Relaxed crystal structures

KTlBi (C2/m), relaxed in r2SCAN:
{"group": "C2/m", "cell": {"a": 12.96, "b": 5.201, "c": 8.601, "beta": 130.14}, "sites": [["K", "4i", 0.0554, 0, 0.3083], ["Tl", "4i", 0.3353, 0, 0.9281], ["Bi", "4i", 0.3404, 0, 0.3148]]}
